Relaxed structures from a DFT study of these cases:
- a Ga vacancy near the interface of amorphous Al2O3 on amorphous InGa3Zn2O8
- a Ga vacancy with added 3 H near the interface of amorphous Al2O3 on amorphous InGa3Zn2O8

They can include metastable forms and reference structures, such as a clean host or a free molecule. Learned potentials proposed many of the starting structures, and made any amorphous part.

A periodic cell (Al52Ga29H3In10O158Zn20), relaxed in r2SCAN:
272
Lattice="11 0 0 0 11 0 0 0 25.3497" pbc="T T T"
Ga 8.354 3.881 0.229
O 7.851 9.359 0.23
O 0.275 9.887 0.275
In 2.502 3.884 0.436
Zn 7.547 0.314 0.702
Zn 3.602 0.66 0.676
O 5.605 7.181 0.767
Ga 9.574 9.067 0.927
Ga 5.529 5.217 0.968
Ga 3.411 7.321 1.017
O 5.771 3.174 1.21
O 8.93 5.436 1.18
O 3.671 5.452 1.168
O 1.492 7.706 1.203
In 10.964 6.162 1.253
O 8.971 2.797 1.613
O 2.986 2.272 1.678
Zn 10.917 2.849 1.694
O 3.29 10.089 1.73
O 0.358 0.967 1.75
Zn 1.438 9.69 1.889
O 8.973 10.528 2.134
O 6.263 0.328 2.177
O 0.777 4.441 2.338
O 9.852 7.769 2.331
Ga 6.026 2.072 2.618
O 5.99 5.48 2.811
Zn 8.291 6.384 2.79
O 3.901 7.802 2.796
Ga 10.286 0.348 3.139
O 7.242 7.972 3.129
Zn 8.676 3.662 3.27
Ga 5.6 7.262 3.317
Ga 2.813 1.985 3.457
Ga 3.837 9.835 3.457
In 7.274 9.99 3.471
O 0.371 9.801 3.59
O 7.272 2.422 3.939
O 4.64 2.506 3.876
Zn 4.766 4.543 3.918
O 0.958 6.687 3.887
Ga 10.714 8.038 3.954
O 2.849 0.319 4.133
Ga 1.272 4.783 4.093
O 10.01 1.822 4.257
O 8.716 5.21 4.324
Zn 2.795 7.112 4.373
O 5.404 9.764 4.41
O 1.751 2.919 4.585
O 3.109 5.177 4.715
O 8.645 10.656 4.932
O 2.94 8.901 5.068
Zn 1.579 10.329 5.122
Ga 8.316 1.5 5.196
O 5.125 7.206 5.156
Ga 5.479 2.423 5.576
O 5.908 4.226 5.628
O 10.024 7.947 5.624
Zn 10.75 2.831 5.821
O 0.527 4.653 5.845
Ga 4.613 8.835 5.99
O 6.668 1.144 6.145
In 7.833 4.942 6.24
Zn 4.812 5.829 6.398
O 8.787 2.824 6.49
In 2.435 3.83 6.578
Zn 10.749 6.287 6.59
In 9.162 9.541 6.68
O 0.518 10.248 6.672
O 4.05 2.408 6.765
O 4.571 10.402 7.043
O 7.112 9.121 7.168
O 0.957 2.352 7.396
O 1.389 7.011 7.386
Ga 6.354 10.777 7.386
O 9.212 5.705 7.533
O 6.346 5.971 7.615
Ga 0.881 8.687 7.725
Zn 1.545 0.496 7.769
O 3.683 5.066 7.778
O 4.254 7.999 7.823
O 8.806 0.173 8.094
In 8.025 2.155 8.443
Ga 4.454 1.868 8.475
O 10.153 8.768 8.453
O 6.128 1.103 8.726
Zn 2.883 6.692 8.701
In 6.283 7.784 8.703
Ga 3.906 9.732 8.735
O 2.046 9.527 8.824
O 3.173 0.686 8.933
Ga 5.453 4.747 8.894
O 7.131 3.941 9.026
Ga 0.329 2.652 9.156
Zn 8.839 5.04 9.286
O 9.615 3.138 9.518
O 0.218 0.801 9.666
O 4.496 3.246 9.694
O 1.574 3.874 9.688
O 5.54 9.607 9.697
Ga 9.567 10.881 9.8
O 5.008 6.25 9.927
Ga 9.612 7.84 9.922
O 7.836 7.382 10.035
Zn 1.861 10.96 10.357
O 10.085 6.155 10.474
O 1.99 6.998 10.496
Zn 6.289 0.203 10.601
O 8.193 0.94 10.585
Ga 2.994 3.234 10.766
H 5.027 6.184 10.889
O 9.884 9.437 10.991
In 0.92 5.325 11.203
O 3.025 9.757 11.284
O 2.339 1.643 11.459
H 6.078 8.074 11.452
In 9.085 2.561 11.665
Zn 8.117 6.381 11.774
Ga 2.276 8.211 11.847
O 5.253 1.035 12.036
O 10.957 3.469 11.984
O 2.969 4.535 12.013
O 8.183 4.508 12.116
O 6.031 7.518 12.244
Zn 3.603 0.177 12.489
H 4.468 7.548 12.644
O 10.227 1.052 12.849
Ga 1.013 1.573 12.79
Ga 9.979 9.148 12.857
O 8.607 7.862 13.028
O 0.723 8.324 13.004
O 3.567 7.559 13.073
O 0.514 5.652 13.292
Ga 6.086 1.945 13.364
O 1.915 0.071 13.489
Zn 4.108 4.488 13.471
O 7.937 2.187 13.573
O 5.901 3.777 13.58
Al 0.024 4.04 13.695
Ga 6.916 8.418 13.657
Al 7.785 4.11 13.797
O 6.681 10.195 13.794
O 1.228 2.823 14.085
Al 0.696 7.052 14.278
O 9.758 10.023 14.466
Ga 9.467 0.94 14.624
O 9.505 4.013 14.59
O 7.504 5.661 14.725
Al 3.751 7.554 14.926
O 4.237 5.748 15.002
O 5.501 1.446 15.098
O 5.822 7.667 15.051
O 3.395 9.371 15.111
Al 2.018 10.515 15.13
O 2.105 6.795 15.239
Al 6.493 10.965 15.333
O 10.37 7.302 15.376
O 3.249 3.475 15.513
Al 5.907 5.823 15.599
Al 8.793 6.517 15.706
Al 1.507 2.551 15.841
O 8.099 0.428 15.926
O 10.547 1.906 15.931
Al 2.561 5.132 15.857
O 2.332 0.982 16.043
O 8.289 8.251 16.044
Al 10.005 9.013 15.989
Al 4.766 2.779 16.127
O 0.835 4.304 16.108
O 0.731 9.683 16.056
Al 9.877 3.595 16.39
O 5.869 4.164 16.434
O 5.783 9.858 16.49
Al 6.634 8.263 16.72
Al 4.116 9.446 16.738
O 9.022 5.21 16.906
O 8.154 2.902 16.973
O 4.083 7.707 16.955
O 6.727 6.42 17.152
Al 7.369 4.44 17.358
Al 8.062 1.252 17.5
O 4.4 2.004 17.644
O 2.696 5.353 17.601
O 2.978 10.248 17.69
O 1.626 2.563 17.807
Al 1.229 9.666 17.781
Al 2.777 1.079 17.92
Al 2.948 7.017 18.138
O 10.252 9.142 18.08
O 10.38 3.494 18.223
Al 1.246 4.379 18.222
O 1.487 7.997 18.231
O 6.62 0.645 18.321
O 6.927 8.582 18.445
O 9.443 0.842 18.517
O 0.968 0.227 18.606
Al 0.01 1.834 18.555
O 0.193 5.773 18.557
Al 7.327 6.871 18.917
Al 10.834 7.466 18.942
Al 9.548 5.089 18.951
O 7.583 4.827 19.072
O 9.072 6.903 19.075
Al 5.23 1.605 19.196
Al 9.543 10.263 19.35
Al 6.469 10.105 19.382
O 3.505 0.987 19.665
O 4.823 9.385 19.665
O 3.55 6.844 19.767
O 1.942 4.284 20.025
O 6.056 2.953 20.121
O 6.046 6.483 20.088
O 8.046 10.08 20.233
O 0.547 1.91 20.275
Al 1.061 0.166 20.493
Al 6.227 4.741 20.521
O 5.815 0.504 20.618
O 2.202 9.771 20.596
O 9.861 4.733 20.673
O 0.272 7.524 20.664
Al 4.989 7.862 20.654
Al 3.874 10.52 20.669
Al 3.011 5.514 20.78
O 10.523 10.322 20.783
Al 1.39 3.077 21.218
O 4.441 4.631 21.376
Al 6.65 1.863 21.477
Al 0.124 5.852 21.526
Al 1.817 8.166 21.53
O 6.324 8.596 21.652
O 1.883 6.263 21.911
O 3.672 8.202 21.901
Al 7.692 9.577 21.901
O 8.331 2.359 21.98
O 7.264 4.899 22.032
Al 8.958 4.239 22.149
O 2.759 2.471 22.241
O 1.09 0.398 22.292
O 0.489 4 22.392
O 4.006 10.953 22.481
Al 10.709 10.174 22.602
Al 4.197 3.424 22.659
O 9.178 9.058 22.731
O 5.697 2.493 22.841
O 9.857 6.049 22.763
O 7.188 0.096 22.869
Al 2.565 0.844 23.043
O 0.897 8.821 23.042
Al 8.516 1.355 23.461
Al 6.643 5.763 23.459
O 5.068 6.382 23.471
Al 4.274 7.903 23.501
Al 5.458 10.793 23.53
Al 9.308 7.475 23.559
O 10.019 0.477 23.884
O 9.318 3.788 23.948
Al 0.086 3.971 24.07
O 7.643 7.105 24.064
O 5.434 9.14 24.175
O 4.086 3.492 24.426
O 2.158 0.563 24.701
O 2.944 8.002 24.654
Al 5.747 2.605 24.764
O 6.682 4.569 24.837
Al 1.117 8.374 24.785
O 5.172 0.869 24.898
O 7.579 1.923 24.869
O 0.964 5.167 25.007
O 10.327 7.691 25
O 0.552 2.597 25.086
Al 6.632 8.187 25.086
Al 0.443 0.748 25.226

A periodic cell (Al52Ga29H3In10O158Zn20), relaxed in r2SCAN:
272
Lattice="11 0 0 0 11 0 0 0 25.3497" pbc="T T T"
Ga 8.355 3.893 0.234
O 7.855 9.366 0.225
O 0.272 9.892 0.278
In 2.502 3.888 0.443
Zn 7.556 0.32 0.713
Zn 3.597 0.661 0.677
O 5.602 7.188 0.755
Ga 9.574 9.072 0.927
Ga 5.529 5.222 0.966
Ga 3.418 7.329 1.008
O 5.776 3.177 1.21
O 8.938 5.445 1.178
O 3.672 5.458 1.162
O 1.498 7.713 1.196
In 10.972 6.171 1.255
O 8.967 2.804 1.615
O 2.985 2.271 1.678
Zn 10.912 2.849 1.699
O 3.287 10.087 1.726
O 0.354 0.968 1.757
Zn 1.434 9.693 1.894
O 8.973 10.533 2.137
O 6.265 0.332 2.181
O 0.785 4.439 2.327
O 9.854 7.776 2.327
Ga 6.027 2.076 2.62
O 5.992 5.487 2.806
Zn 8.293 6.385 2.792
O 3.905 7.804 2.79
O 7.245 7.978 3.117
Ga 10.284 0.351 3.151
Zn 8.677 3.663 3.277
Ga 5.603 7.268 3.319
Ga 2.815 1.985 3.457
Ga 3.837 9.835 3.452
In 7.276 9.993 3.477
O 0.371 9.806 3.596
O 7.271 2.429 3.942
O 4.639 2.514 3.873
Zn 4.768 4.551 3.916
O 0.946 6.688 3.867
Ga 10.706 8.044 3.957
O 2.849 0.317 4.131
Ga 1.266 4.784 4.085
O 10.007 1.833 4.262
O 8.709 5.213 4.326
Zn 2.784 7.112 4.351
O 5.404 9.755 4.403
O 1.751 2.92 4.582
O 3.104 5.184 4.695
O 8.656 10.658 4.933
O 2.938 8.894 5.057
Zn 1.584 10.325 5.13
Ga 8.312 1.501 5.201
O 5.136 7.204 5.156
Ga 5.479 2.427 5.573
O 5.902 4.233 5.632
O 10.021 7.956 5.627
Zn 10.726 2.853 5.839
O 0.521 4.661 5.832
Ga 4.609 8.828 5.982
O 6.657 1.131 6.122
In 7.821 4.943 6.246
Zn 4.798 5.838 6.401
O 8.777 2.82 6.499
In 2.433 3.826 6.555
Zn 10.745 6.294 6.595
In 9.163 9.55 6.695
O 0.527 10.248 6.685
O 4.047 2.404 6.756
O 4.554 10.399 7.024
O 7.111 9.139 7.175
O 0.952 2.38 7.412
O 1.387 7.015 7.389
Ga 6.332 10.785 7.377
O 9.207 5.697 7.521
O 6.321 5.991 7.632
Zn 1.519 0.515 7.772
O 3.663 5.057 7.757
O 4.246 7.998 7.821
Ga 0.875 8.686 7.75
O 8.835 0.188 8.107
Ga 4.444 1.876 8.47
In 8.039 2.162 8.47
O 10.143 8.755 8.459
O 6.124 1.113 8.712
Zn 2.877 6.677 8.704
In 6.268 7.809 8.712
Ga 3.889 9.734 8.716
O 3.162 0.686 8.906
Ga 5.449 4.751 8.884
O 2.037 9.513 8.86
O 7.133 3.952 8.999
Ga 0.346 2.682 9.176
Zn 8.817 5.077 9.292
O 9.632 3.167 9.536
O 0.232 0.824 9.688
O 4.496 3.251 9.685
O 1.587 3.898 9.741
O 5.522 9.629 9.673
Ga 9.573 10.905 9.822
O 4.938 6.207 9.95
Ga 9.583 7.839 9.937
O 7.823 7.321 9.994
O 10.094 6.161 10.443
Zn 1.891 10.996 10.357
O 1.998 6.983 10.518
Zn 6.296 0.207 10.585
O 8.195 0.979 10.585
Ga 3.026 3.286 10.804
H 4.689 5.964 10.852
O 9.837 9.441 10.992
In 0.869 5.338 11.222
O 3.03 9.775 11.294
O 2.385 1.674 11.466
H 5.744 7.7 11.61
In 9.128 2.597 11.676
Zn 7.923 6.368 11.776
Ga 2.208 8.262 11.818
O 5.287 1.021 12.046
O 3.133 4.613 12.034
O 10.982 3.507 12.058
O 8.163 4.489 12.117
O 6.123 7.216 12.353
Zn 3.63 0.184 12.501
H 3.651 6.639 12.71
O 10.246 1.034 12.81
Ga 1.022 1.553 12.762
Ga 9.93 9.142 12.861
O 8.591 7.851 13.04
O 0.682 8.351 12.995
O 3.43 7.51 13.074
O 0.616 5.663 13.316
Ga 6.143 1.888 13.386
O 1.935 0.056 13.478
O 7.991 2.148 13.605
O 5.939 3.708 13.635
Zn 4.089 4.266 13.605
Ga 6.875 8.363 13.643
Al 0.123 4.065 13.819
Al 7.801 4.102 13.806
O 6.645 10.144 13.803
O 1.31 2.773 14.051
Al 0.731 7.086 14.282
O 9.739 10.039 14.464
Ga 9.449 0.952 14.593
O 9.514 4.035 14.583
O 7.497 5.649 14.739
Al 3.753 7.542 14.935
O 4.221 5.742 14.987
O 5.513 1.407 15.115
O 5.808 7.657 15.088
O 3.409 9.354 15.099
Al 2.028 10.504 15.12
O 2.098 6.825 15.313
Al 6.496 10.921 15.346
O 10.375 7.312 15.354
O 3.289 3.47 15.485
Al 5.894 5.817 15.599
Al 8.808 6.513 15.68
Al 1.506 2.53 15.812
Al 2.543 5.135 15.844
O 8.094 0.417 15.931
O 10.551 1.917 15.9
O 0.823 4.305 15.904
O 2.337 0.973 16.04
Al 9.997 9.017 15.973
O 0.732 9.679 16.042
Al 4.796 2.756 16.133
O 8.293 8.236 16.058
Al 9.864 3.599 16.373
O 5.862 4.16 16.448
O 5.785 9.839 16.52
Al 6.639 8.242 16.734
Al 4.116 9.423 16.743
O 9.034 5.221 16.906
O 8.157 2.911 16.968
O 4.077 7.689 16.971
O 6.72 6.402 17.17
Al 7.37 4.459 17.354
Al 8.056 1.256 17.492
O 4.396 1.999 17.647
O 2.661 5.321 17.594
O 2.974 10.239 17.677
O 1.63 2.591 17.769
Al 1.224 9.663 17.77
Al 2.775 1.072 17.909
Al 2.928 6.996 18.13
O 10.259 9.151 18.083
O 10.407 3.507 18.196
O 1.482 7.996 18.233
O 6.621 0.65 18.327
Al 1.272 4.365 18.321
O 9.447 0.854 18.503
Al 0.012 1.837 18.532
O 6.935 8.57 18.459
O 0.98 0.242 18.583
O 0.21 5.768 18.577
Al 9.553 5.092 18.946
Al 7.334 6.861 18.926
Al 10.836 7.471 18.946
O 7.596 4.821 19.077
O 9.081 6.901 19.078
Al 5.227 1.603 19.199
Al 9.542 10.275 19.343
Al 6.467 10.099 19.38
O 3.493 0.987 19.662
O 4.816 9.383 19.651
O 3.545 6.823 19.757
O 6.057 2.946 20.127
O 1.964 4.27 20.058
O 6.046 6.473 20.091
O 0.558 1.924 20.25
O 8.047 10.101 20.229
Al 1.071 0.176 20.477
Al 6.232 4.732 20.527
O 5.799 0.497 20.618
Al 4.99 7.86 20.638
O 2.203 9.775 20.593
O 9.87 4.728 20.669
O 0.271 7.53 20.669
Al 3.879 10.521 20.666
Al 3.023 5.519 20.806
O 10.53 10.336 20.77
Al 1.389 3.06 21.243
O 4.449 4.627 21.389
Al 6.651 1.85 21.483
Al 0.121 5.858 21.528
Al 1.816 8.175 21.529
O 6.328 8.604 21.627
O 1.878 6.266 21.917
O 3.674 8.195 21.889
Al 7.694 9.584 21.893
O 8.334 2.359 21.978
O 7.271 4.897 22.034
Al 8.964 4.236 22.149
O 1.091 0.421 22.276
O 2.765 2.469 22.254
O 0.482 3.992 22.399
O 4.003 10.947 22.481
Al 10.712 10.188 22.592
Al 4.205 3.42 22.67
O 9.181 9.065 22.72
O 5.7 2.486 22.846
O 9.853 6.052 22.759
O 7.186 0.106 22.857
Al 2.566 0.839 23.046
O 0.903 8.84 23.038
Al 8.519 1.362 23.463
Al 6.648 5.767 23.457
O 5.072 6.386 23.46
Al 4.278 7.906 23.491
Al 5.458 10.799 23.529
Al 9.31 7.483 23.554
O 10.023 0.481 23.878
O 9.316 3.787 23.951
Al 0.083 3.969 24.079
O 7.645 7.113 24.057
O 5.441 9.142 24.161
O 4.091 3.494 24.434
O 2.947 8.01 24.644
O 2.152 0.556 24.7
Al 5.75 2.602 24.771
O 6.685 4.577 24.838
Al 1.12 8.385 24.782
O 5.168 0.869 24.899
O 7.579 1.92 24.871
O 0.964 5.168 25.006
O 10.332 7.698 24.992
O 0.551 2.596 25.092
Al 6.636 8.193 25.082
Al 0.441 0.749 25.233

A periodic cell (Al52Ga29H3In10O158Zn20), relaxed in r2SCAN:
272
Lattice="11 0 0 0 11 0 0 0 25.3497" pbc="T T T"
Ga 8.356 3.894 0.229
O 7.853 9.369 0.229
O 0.273 9.896 0.273
In 2.503 3.896 0.432
Zn 7.55 0.325 0.712
Zn 3.594 0.679 0.683
O 5.609 7.186 0.759
Ga 9.574 9.08 0.928
Ga 5.53 5.224 0.972
Ga 3.41 7.331 1.016
O 5.769 3.185 1.212
O 3.671 5.462 1.163
O 8.93 5.453 1.17
O 1.492 7.717 1.201
In 10.964 6.176 1.253
O 8.977 2.814 1.61
O 2.982 2.291 1.684
Zn 10.924 2.86 1.698
O 3.285 10.097 1.721
O 0.351 0.975 1.754
Zn 1.432 9.709 1.891
O 8.974 10.544 2.132
O 6.266 0.352 2.184
O 0.774 4.459 2.34
O 9.857 7.786 2.331
Ga 6.027 2.094 2.629
O 5.994 5.497 2.811
Zn 8.291 6.402 2.78
O 3.904 7.813 2.789
O 7.247 7.992 3.12
Ga 10.278 0.369 3.152
Zn 8.691 3.679 3.271
Ga 5.604 7.283 3.313
Ga 3.837 9.854 3.446
Ga 2.818 2.017 3.466
In 7.28 10.01 3.473
O 0.373 9.824 3.593
O 4.644 2.534 3.889
O 7.279 2.454 3.939
Zn 4.777 4.573 3.937
O 0.96 6.713 3.89
Ga 10.714 8.062 3.956
O 2.855 0.343 4.122
Ga 1.272 4.808 4.093
O 10.012 1.858 4.261
O 8.729 5.237 4.314
Zn 2.801 7.134 4.373
O 5.408 9.773 4.389
O 1.75 2.947 4.592
O 3.11 5.201 4.722
O 8.664 10.69 4.919
O 2.946 8.926 5.052
Zn 1.59 10.354 5.119
Ga 8.313 1.531 5.203
O 5.13 7.225 5.151
Ga 5.481 2.45 5.593
O 5.916 4.256 5.637
O 10.03 7.994 5.63
Zn 10.755 2.873 5.827
O 0.535 4.695 5.847
Ga 4.627 8.867 5.972
O 6.666 1.16 6.139
In 7.841 4.986 6.227
Zn 4.834 5.869 6.423
O 8.787 2.862 6.491
In 2.448 3.896 6.582
Zn 10.762 6.335 6.587
In 9.147 9.581 6.683
O 0.543 10.306 6.68
O 4.051 2.471 6.781
O 4.551 10.46 6.99
O 7.102 9.171 7.158
O 0.969 2.424 7.413
O 1.389 7.069 7.394
Ga 6.325 10.817 7.422
O 9.229 5.731 7.516
O 6.371 6.014 7.623
Ga 0.884 8.747 7.735
Zn 1.555 0.569 7.756
O 3.694 5.127 7.806
O 4.253 8.05 7.798
O 8.829 0.226 8.092
In 8.042 2.213 8.448
Ga 4.453 1.958 8.501
O 10.155 8.823 8.458
O 6.134 1.2 8.715
Zn 2.884 6.751 8.704
In 6.276 7.843 8.725
Ga 3.897 9.791 8.674
O 3.178 0.746 8.916
Ga 5.484 4.833 8.944
O 2.054 9.564 8.852
O 7.148 3.995 9.08
Ga 0.354 2.708 9.175
Zn 8.828 5.103 9.272
O 9.638 3.19 9.522
O 5.559 9.735 9.573
O 0.245 0.856 9.688
O 4.508 3.328 9.728
O 1.598 3.931 9.732
Ga 9.595 10.919 9.789
O 5.035 6.362 9.942
Ga 9.605 7.885 9.925
O 7.851 7.385 10.001
Zn 1.907 0.029 10.357
O 10.078 6.194 10.474
O 1.98 7.024 10.505
Zn 6.307 0.248 10.577
O 8.211 0.974 10.579
Ga 3.023 3.332 10.822
H 5.309 6.489 10.87
O 9.893 9.476 10.987
In 0.881 5.368 11.203
O 3.038 9.799 11.307
O 2.395 1.71 11.488
In 9.117 2.578 11.655
Zn 8.101 6.353 11.747
Ga 2.236 8.278 11.824
O 5.291 1.04 12.041
O 10.99 3.486 11.992
O 8.222 4.471 12.148
O 3.039 4.613 12.106
O 6.211 7.015 12.351
Zn 3.635 0.206 12.505
H 3.475 6.522 12.69
O 10.253 1.065 12.84
Ga 1.033 1.59 12.784
H 5.757 6.356 12.885
Ga 9.958 9.168 12.851
O 3.433 7.43 13.045
O 8.611 7.879 12.992
O 0.703 8.357 13.011
O 0.529 5.669 13.299
Ga 6.133 1.919 13.376
O 1.935 0.089 13.486
O 7.977 2.155 13.614
O 5.921 3.741 13.608
Zn 4.023 4.196 13.648
Ga 6.883 8.313 13.6
Al 0.044 4.054 13.704
Al 7.811 4.088 13.823
O 6.628 10.09 13.766
O 1.25 2.834 14.092
Al 0.71 7.074 14.281
O 9.745 10.035 14.466
Ga 9.453 0.946 14.607
O 9.53 4.016 14.607
O 7.501 5.623 14.763
Al 3.739 7.507 14.917
O 4.229 5.716 14.992
O 5.508 1.395 15.093
O 5.803 7.626 15.056
O 3.386 9.322 15.068
Al 2.014 10.492 15.115
O 2.088 6.772 15.287
Al 6.492 10.894 15.3
O 10.364 7.294 15.366
O 3.29 3.445 15.487
Al 5.892 5.79 15.626
Al 8.799 6.496 15.717
Al 1.469 2.509 15.849
O 8.081 0.397 15.912
O 10.551 1.896 15.923
Al 2.553 5.111 15.879
O 2.326 0.959 16.036
Al 9.99 9.004 15.976
O 0.727 9.659 16.04
Al 4.793 2.724 16.144
O 0.856 4.279 16.12
O 8.284 8.225 16.051
Al 9.873 3.578 16.402
O 5.861 4.13 16.459
O 5.774 9.824 16.482
Al 6.627 8.233 16.721
Al 4.106 9.409 16.71
O 9.026 5.191 16.923
O 8.154 2.878 16.965
O 4.077 7.677 16.951
O 6.717 6.392 17.169
Al 7.37 4.418 17.369
Al 8.049 1.221 17.487
O 4.391 1.967 17.65
O 2.711 5.318 17.618
O 2.97 10.217 17.66
O 1.625 2.537 17.805
Al 1.219 9.64 17.77
Al 2.768 1.044 17.921
Al 2.945 6.994 18.141
O 10.254 9.126 18.078
O 10.381 3.471 18.227
Al 1.251 4.354 18.236
O 1.484 7.974 18.228
O 6.613 0.623 18.322
O 6.925 8.561 18.445
O 9.44 0.82 18.5
O 0.972 0.206 18.599
Al 0.006 1.811 18.559
O 0.196 5.751 18.561
Al 7.327 6.854 18.925
Al 10.835 7.447 18.944
Al 9.549 5.072 18.958
O 7.587 4.801 19.082
O 9.072 6.885 19.077
Al 5.223 1.577 19.205
Al 9.541 10.246 19.347
Al 6.464 10.081 19.384
O 3.495 0.954 19.666
O 4.817 9.364 19.661
O 3.547 6.827 19.77
O 1.943 4.263 20.03
O 6.049 2.93 20.124
O 6.043 6.462 20.089
O 8.044 10.071 20.23
O 0.548 1.893 20.272
Al 1.066 0.149 20.49
Al 6.222 4.719 20.526
O 5.808 0.481 20.621
O 2.198 9.75 20.594
O 9.861 4.719 20.679
O 0.271 7.508 20.665
Al 4.988 7.844 20.653
Al 3.871 10.491 20.678
Al 3.01 5.498 20.784
O 10.523 10.313 20.778
Al 1.387 3.059 21.224
O 4.441 4.615 21.376
Al 6.647 1.839 21.483
Al 0.125 5.839 21.533
Al 1.815 8.153 21.533
O 6.329 8.585 21.638
O 1.885 6.252 21.913
O 3.673 8.199 21.899
Al 7.689 9.572 21.901
O 8.328 2.353 21.977
O 7.261 4.891 22.034
Al 8.95 4.225 22.15
O 2.759 2.458 22.241
O 1.093 0.387 22.288
O 0.495 3.992 22.395
O 4.002 10.942 22.486
Al 10.707 10.171 22.601
Al 4.197 3.411 22.661
O 9.177 9.057 22.73
O 5.695 2.481 22.843
O 9.86 6.044 22.769
O 7.184 0.1 22.861
Al 2.564 0.835 23.046
O 0.895 8.816 23.04
Al 8.517 1.359 23.465
Al 6.643 5.765 23.457
O 5.067 6.382 23.46
Al 4.277 7.904 23.5
Al 5.455 10.799 23.537
Al 9.311 7.474 23.559
O 10.02 0.48 23.88
O 9.316 3.78 23.945
Al 0.083 3.975 24.072
O 7.644 7.108 24.059
O 5.441 9.141 24.167
O 4.086 3.492 24.425
O 2.153 0.568 24.704
O 2.946 8.009 24.651
Al 5.748 2.607 24.769
O 6.682 4.573 24.835
Al 1.118 8.381 24.787
O 5.167 0.873 24.904
O 7.577 1.924 24.87
O 0.96 5.173 25.006
O 10.327 7.699 25
O 0.551 2.603 25.088
Al 6.639 8.192 25.085
Al 0.439 0.755 25.23
